Relaxed structures from a DFT study of atomic O adsorbed on Ru(0001) precovered with 5.9 N per nm²

They can include metastable forms and reference structures, such as a clean host or a free molecule. Learned potentials proposed many of the starting structures, and made any amorphous part.

A slab (N6ORu64), relaxed in rev-vdW-DF2 with the first 32 atoms held:
71
Lattice="10.8425 0 0 -5.4212 9.3898 0 0 0 20" pbc="T T F"
Ru 0 1.565 6
Ru 2.711 1.565 6
Ru 5.421 1.565 6
Ru 8.132 1.565 6
Ru -1.355 3.912 6
Ru 1.355 3.912 6
Ru 4.066 3.912 6
Ru 6.777 3.912 6
Ru -2.711 6.26 6
Ru 0 6.26 6
Ru 2.711 6.26 6
Ru 5.421 6.26 6
Ru -4.066 8.607 6
Ru -1.355 8.607 6
Ru 1.355 8.607 6
Ru 4.066 8.607 6
Ru 1.355 0.783 8.138
Ru 4.066 0.783 8.138
Ru 6.777 0.783 8.138
Ru 9.487 0.783 8.138
Ru 0 3.13 8.138
Ru 2.711 3.13 8.138
Ru 5.421 3.13 8.138
Ru 8.132 3.13 8.138
Ru -1.355 5.477 8.138
Ru 1.355 5.477 8.138
Ru 4.066 5.477 8.138
Ru 6.777 5.477 8.138
Ru -2.711 7.825 8.138
Ru 0 7.825 8.138
Ru 2.711 7.825 8.138
Ru 5.421 7.825 8.138
Ru -1.361 3.898 10.247
Ru 0.008 1.561 10.3
Ru 2.703 1.563 10.25
Ru 5.423 1.568 10.27
Ru 8.136 1.588 10.307
Ru 1.354 3.903 10.28
Ru 4.068 3.91 10.29
Ru 6.792 3.903 10.253
Ru -2.706 6.242 10.289
Ru 0.005 6.266 10.285
Ru 2.706 6.276 10.26
Ru 5.412 6.283 10.3
Ru -4.066 8.6 10.254
Ru -1.365 8.608 10.288
Ru 1.359 8.595 10.255
Ru 4.058 8.604 10.276
Ru 4.123 0.795 12.385
Ru 6.751 0.81 12.379
Ru 9.495 0.78 12.382
Ru 0.027 3.111 12.39
Ru 5.405 3.115 12.379
Ru 2.711 3.167 12.383
Ru 1.341 5.437 12.386
Ru -1.309 5.543 12.402
Ru 4.083 5.455 12.387
Ru 6.742 5.516 12.388
Ru -2.665 7.747 12.401
Ru -0.078 7.827 12.395
Ru 5.419 7.824 12.445
Ru 1.357 0.796 12.466
Ru 8.142 3.099 12.478
Ru 2.71 7.835 12.493
N 2.809 1.636 13.478
N -1.24 3.951 13.492
N 6.69 3.959 13.483
N 2.711 6.107 13.507
N -3.975 8.515 13.519
N 1.2 8.7 13.513
O 4.098 8.727 13.711

A slab (N6ORu64), relaxed in rev-vdW-DF2 with the first 32 atoms held:
71
Lattice="10.8425 0 0 -5.4212 9.3898 0 0 0 20" pbc="T T F"
Ru 0 1.565 6
Ru 2.711 1.565 6
Ru 5.421 1.565 6
Ru 8.132 1.565 6
Ru -1.355 3.912 6
Ru 1.355 3.912 6
Ru 4.066 3.912 6
Ru 6.777 3.912 6
Ru -2.711 6.26 6
Ru 0 6.26 6
Ru 2.711 6.26 6
Ru 5.421 6.26 6
Ru -4.066 8.607 6
Ru -1.355 8.607 6
Ru 1.355 8.607 6
Ru 4.066 8.607 6
Ru 1.355 0.783 8.138
Ru 4.066 0.783 8.138
Ru 6.777 0.783 8.138
Ru 9.487 0.783 8.138
Ru 0 3.13 8.138
Ru 2.711 3.13 8.138
Ru 5.421 3.13 8.138
Ru 8.132 3.13 8.138
Ru -1.355 5.477 8.138
Ru 1.355 5.477 8.138
Ru 4.066 5.477 8.138
Ru 6.777 5.477 8.138
Ru -2.711 7.825 8.138
Ru 0 7.825 8.138
Ru 2.711 7.825 8.138
Ru 5.421 7.825 8.138
Ru 6.781 3.91 10.248
Ru -1.354 8.601 10.25
Ru -0.023 1.573 10.296
Ru 2.725 1.553 10.292
Ru 5.421 1.582 10.289
Ru 8.143 1.587 10.263
Ru -1.361 3.9 10.287
Ru 1.355 3.913 10.25
Ru 4.052 3.91 10.292
Ru -2.717 6.276 10.29
Ru 0.015 6.255 10.29
Ru 2.683 6.259 10.262
Ru 5.437 6.271 10.291
Ru -4.048 8.588 10.263
Ru 1.365 8.587 10.293
Ru 4.067 8.61 10.279
Ru -1.354 5.476 12.324
Ru 1.345 0.81 12.384
Ru 6.758 0.76 12.383
Ru 9.498 0.794 12.443
Ru 4.114 0.852 12.403
Ru -0.037 3.101 12.387
Ru 2.753 3.052 12.402
Ru 5.336 3.139 12.401
Ru 4.098 5.476 12.385
Ru 6.768 5.523 12.387
Ru 0.049 7.805 12.386
Ru 2.697 7.828 12.441
Ru 5.431 7.808 12.44
Ru 8.157 3.168 12.465
Ru 1.308 5.479 12.468
Ru -2.691 7.785 12.466
N 8.057 1.536 13.507
N 1.332 3.772 13.485
N 6.673 4 13.486
N 2.772 6.207 13.506
N -1.216 8.649 13.483
N -4.046 8.689 13.508
O 4.072 8.605 13.693

A slab (N6ORu64), relaxed in rev-vdW-DF2 with the first 32 atoms held:
71
Lattice="10.8425 0 0 -5.4212 9.3898 0 0 0 20" pbc="T T F"
Ru 0 1.565 6
Ru 2.711 1.565 6
Ru 5.421 1.565 6
Ru 8.132 1.565 6
Ru -1.355 3.912 6
Ru 1.355 3.912 6
Ru 4.066 3.912 6
Ru 6.777 3.912 6
Ru -2.711 6.26 6
Ru 0 6.26 6
Ru 2.711 6.26 6
Ru 5.421 6.26 6
Ru -4.066 8.607 6
Ru -1.355 8.607 6
Ru 1.355 8.607 6
Ru 4.066 8.607 6
Ru 1.355 0.783 8.138
Ru 4.066 0.783 8.138
Ru 6.777 0.783 8.138
Ru 9.487 0.783 8.138
Ru 0 3.13 8.138
Ru 2.711 3.13 8.138
Ru 5.421 3.13 8.138
Ru 8.132 3.13 8.138
Ru -1.355 5.477 8.138
Ru 1.355 5.477 8.138
Ru 4.066 5.477 8.138
Ru 6.777 5.477 8.138
Ru -2.711 7.825 8.138
Ru 0 7.825 8.138
Ru 2.711 7.825 8.138
Ru 5.421 7.825 8.138
Ru 0.001 1.566 10.226
Ru 2.707 1.555 10.287
Ru 5.414 1.574 10.288
Ru 8.142 1.57 10.275
Ru -1.349 3.897 10.277
Ru 1.351 3.912 10.288
Ru 4.083 3.921 10.252
Ru 6.767 3.913 10.254
Ru 2.711 6.249 10.29
Ru -2.71 6.261 10.31
Ru 0.01 6.269 10.257
Ru 5.42 6.251 10.255
Ru -4.078 8.619 10.277
Ru -1.342 8.605 10.255
Ru 1.338 8.596 10.273
Ru 4.079 8.611 10.274
Ru 6.851 0.736 12.356
Ru 1.363 0.766 12.395
Ru 4.059 0.822 12.383
Ru -0.011 3.141 12.393
Ru 2.692 3.115 12.379
Ru 8.167 3.134 12.384
Ru -1.364 5.425 12.386
Ru 1.387 5.449 12.385
Ru -2.763 7.845 12.387
Ru 5.443 7.847 12.382
Ru 2.711 7.912 12.352
Ru 9.405 0.737 12.464
Ru 5.43 3.078 12.475
Ru 4.024 5.51 12.474
Ru 6.823 5.505 12.473
Ru 0.009 7.831 12.465
N 0.019 1.572 13.462
N 3.963 3.853 13.517
N 6.904 3.851 13.531
N 0.019 6.153 13.475
N 5.433 6.396 13.535
N -1.44 8.673 13.475
O 2.636 9.347 13.791

A slab (N6ORu64), relaxed in rev-vdW-DF2 with the first 32 atoms held:
71
Lattice="10.8425 0 0 -5.4212 9.3898 0 0 0 20" pbc="T T F"
Ru 0 1.565 6
Ru 2.711 1.565 6
Ru 5.421 1.565 6
Ru 8.132 1.565 6
Ru -1.355 3.912 6
Ru 1.355 3.912 6
Ru 4.066 3.912 6
Ru 6.777 3.912 6
Ru -2.711 6.26 6
Ru 0 6.26 6
Ru 2.711 6.26 6
Ru 5.421 6.26 6
Ru -4.066 8.607 6
Ru -1.355 8.607 6
Ru 1.355 8.607 6
Ru 4.066 8.607 6
Ru 1.355 0.783 8.138
Ru 4.066 0.783 8.138
Ru 6.777 0.783 8.138
Ru 9.487 0.783 8.138
Ru 0 3.13 8.138
Ru 2.711 3.13 8.138
Ru 5.421 3.13 8.138
Ru 8.132 3.13 8.138
Ru -1.355 5.477 8.138
Ru 1.355 5.477 8.138
Ru 4.066 5.477 8.138
Ru 6.777 5.477 8.138
Ru -2.711 7.825 8.138
Ru 0 7.825 8.138
Ru 2.711 7.825 8.138
Ru 5.421 7.825 8.138
Ru -4.065 8.586 10.249
Ru 1.364 8.587 10.247
Ru 0.001 1.574 10.295
Ru 2.714 1.575 10.277
Ru 5.416 1.572 10.274
Ru 8.131 1.576 10.297
Ru -1.349 3.892 10.267
Ru 1.358 3.89 10.271
Ru 4.071 3.901 10.274
Ru 6.783 3.89 10.271
Ru -2.705 6.261 10.285
Ru -0.009 6.265 10.281
Ru 2.712 6.276 10.305
Ru 5.417 6.28 10.305
Ru -1.35 8.593 10.295
Ru 4.069 8.593 10.276
Ru 4.066 0.815 12.317
Ru 1.383 0.829 12.376
Ru 6.747 0.828 12.375
Ru 9.488 0.814 12.378
Ru 1.351 5.545 12.388
Ru 4.063 5.543 12.404
Ru 6.775 5.545 12.387
Ru -1.357 5.571 12.407
Ru -2.653 7.801 12.399
Ru -0.05 7.802 12.4
Ru -0.003 3.1 12.463
Ru 2.71 3.1 12.454
Ru 5.427 3.097 12.452
Ru 8.141 3.102 12.463
Ru 2.725 7.814 12.461
Ru 5.414 7.817 12.463
N -1.347 4.01 13.514
N 1.364 4.028 13.5
N 4.075 4.007 13.505
N 6.782 4.024 13.498
N -3.956 8.662 13.48
N 1.259 8.662 13.48
O 4.07 8.714 13.683
